Relaxed surfaces of Zr2Ti2Co2In5 (P2/m)

Miller indices refer to the conventional cell with roughly a = 7.4 Å, b = 3.2 Å, c = 9.0 Å, beta = 95.7°. A slab's termination, or an adsorbate's site, needn't be the most stable one. Unless it was free, the lattice is the bulk crystal's, which may come from another functional.

A (001) slab (4 Co, 10 In, 4 Ti and 4 Zr atoms), relaxed in RPBE:
22
Lattice="3.2382 0 0 0 15.0417 0 0 0 24.0324" pbc="T T F"
In 1.619 0.143 7.473
In 1.619 4.525 8.52
In 1.619 12.272 8.476
Ti 0 2.15 9.238
Ti 0 9.857 9.261
In 1.619 7.436 9.994
In 1.619 14.996 10.598
Co 1.619 2.782 10.827
Co 1.619 10.395 10.794
Zr 0 4.894 11.305
Zr 0 12.498 11.557
Zr 0 9.17 12.476
Zr 0 1.732 12.728
Co 1.619 3.844 13.206
Co 1.619 11.273 13.239
In 1.619 6.672 13.435
In 1.619 14.232 14.039
Ti 0 4.477 14.795
Ti 0 11.811 14.772
In 1.619 2.101 15.512
In 1.619 9.396 15.557
In 1.619 6.483 16.56

A (001) slab with H added as an adsorbate (8 Co, 1 H, 20 In, 8 Ti and 8 Zr atoms), relaxed in RPBE with the first 22 atoms held:
45
Lattice="6.4764 0 0 0 15.0417 0 0 0 24.0324" pbc="T T F"
In 1.619 0.143 6.223
In 4.857 0.143 6.223
In 1.619 12.272 7.226
In 4.857 12.272 7.226
In 1.619 4.525 7.27
In 4.857 4.525 7.27
Ti 0 2.15 7.988
Ti 3.238 2.15 7.988
Ti 0 9.857 8.011
Ti 3.238 9.857 8.011
In 1.619 7.436 8.744
In 4.857 7.436 8.744
In 1.619 14.996 9.348
In 4.857 14.996 9.348
Co 1.619 10.395 9.544
Co 4.857 10.395 9.544
Co 1.619 2.782 9.577
Co 4.857 2.782 9.577
Zr 0 4.894 10.055
Zr 3.238 4.894 10.055
Zr 0 12.498 10.307
Zr 3.238 12.498 10.307
Zr 3.248 9.201 11.25
Zr 6.467 9.201 11.25
Zr 0.002 1.732 11.493
Zr 3.236 1.732 11.493
Co 1.619 3.843 11.946
Co 4.857 3.837 11.95
Co 1.619 11.281 11.949
Co 4.857 11.298 12.019
In 1.619 6.65 12.179
In 4.857 6.677 12.204
In 4.857 14.185 12.678
In 1.619 14.255 12.791
Ti 0.003 4.464 13.552
Ti 3.235 4.464 13.552
Ti 0.133 11.818 13.605
Ti 3.105 11.818 13.605
In 1.619 9.235 14.183
In 4.857 9.418 14.227
In 1.619 2.124 14.277
In 4.857 2.071 14.252
H 1.619 11.605 14.836
In 1.619 6.373 15.349
In 4.857 6.506 15.327

A (001) slab with H added as an adsorbate (8 Co, 1 H, 20 In, 8 Ti and 8 Zr atoms), relaxed in RPBE with the first 22 atoms held:
45
Lattice="6.4764 0 0 0 15.0417 0 0 0 24.0324" pbc="T T F"
In 1.619 0.143 6.223
In 4.857 0.143 6.223
In 1.619 12.272 7.226
In 4.857 12.272 7.226
In 1.619 4.525 7.27
In 4.857 4.525 7.27
Ti 0 2.15 7.988
Ti 3.238 2.15 7.988
Ti 0 9.857 8.011
Ti 3.238 9.857 8.011
In 1.619 7.436 8.744
In 4.857 7.436 8.744
In 1.619 14.996 9.348
In 4.857 14.996 9.348
Co 1.619 10.395 9.544
Co 4.857 10.395 9.544
Co 1.619 2.782 9.577
Co 4.857 2.782 9.577
Zr 0 4.894 10.055
Zr 3.238 4.894 10.055
Zr 0 12.498 10.307
Zr 3.238 12.498 10.307
Zr 3.238 9.203 11.219
Zr 0 9.185 11.261
Zr 3.238 1.736 11.479
Zr 0 1.763 11.493
Co 1.659 3.872 11.943
Co 4.818 3.872 11.943
Co 1.598 11.281 12.002
Co 4.878 11.281 12.002
In 1.622 6.676 12.139
In 4.855 6.676 12.139
In 1.622 14.276 12.784
In 4.855 14.276 12.784
Ti 0 4.51 13.511
Ti 3.238 11.884 13.487
Ti 3.238 4.542 13.572
Ti 0 11.879 13.586
In 1.623 2.159 14.257
In 4.854 2.159 14.257
In 1.651 9.426 14.261
In 4.825 9.426 14.261
H 0 10.697 15.067
In 1.596 6.602 15.267
In 4.88 6.602 15.267

A (001) slab with N added as an adsorbate (8 Co, 20 In, 1 N, 8 Ti and 8 Zr atoms), relaxed in RPBE with the first 22 atoms held:
45
Lattice="6.4764 0 0 0 15.0417 0 0 0 24.0324" pbc="T T F"
In 1.619 0.143 6.223
In 4.857 0.143 6.223
In 1.619 12.272 7.226
In 4.857 12.272 7.226
In 1.619 4.525 7.27
In 4.857 4.525 7.27
Ti 0 2.15 7.988
Ti 3.238 2.15 7.988
Ti 0 9.857 8.011
Ti 3.238 9.857 8.011
In 1.619 7.436 8.744
In 4.857 7.436 8.744
In 1.619 14.996 9.348
In 4.857 14.996 9.348
Co 1.619 10.395 9.544
Co 4.857 10.395 9.544
Co 1.619 2.782 9.577
Co 4.857 2.782 9.577
Zr 0 4.894 10.055
Zr 3.238 4.894 10.055
Zr 0 12.498 10.307
Zr 3.238 12.498 10.307
Zr 3.247 9.221 11.24
Zr 6.468 9.221 11.24
Zr 0.001 1.742 11.511
Zr 3.237 1.742 11.511
Co 1.619 3.847 11.95
Co 4.857 3.838 11.947
Co 1.619 11.248 11.956
Co 4.857 11.335 11.995
In 1.619 6.672 12.184
In 4.857 6.678 12.168
In 4.857 14.191 12.602
In 1.619 14.291 12.601
Ti 0 4.49 13.545
Ti 3.238 4.49 13.545
Ti 0.203 11.94 13.734
Ti 3.035 11.94 13.734
In 1.619 9.317 14.171
In 4.857 9.419 14.156
In 4.857 2.084 14.261
In 1.619 2.177 14.312
N 1.619 12.791 14.582
In 1.619 6.407 15.338
In 4.857 6.601 15.294
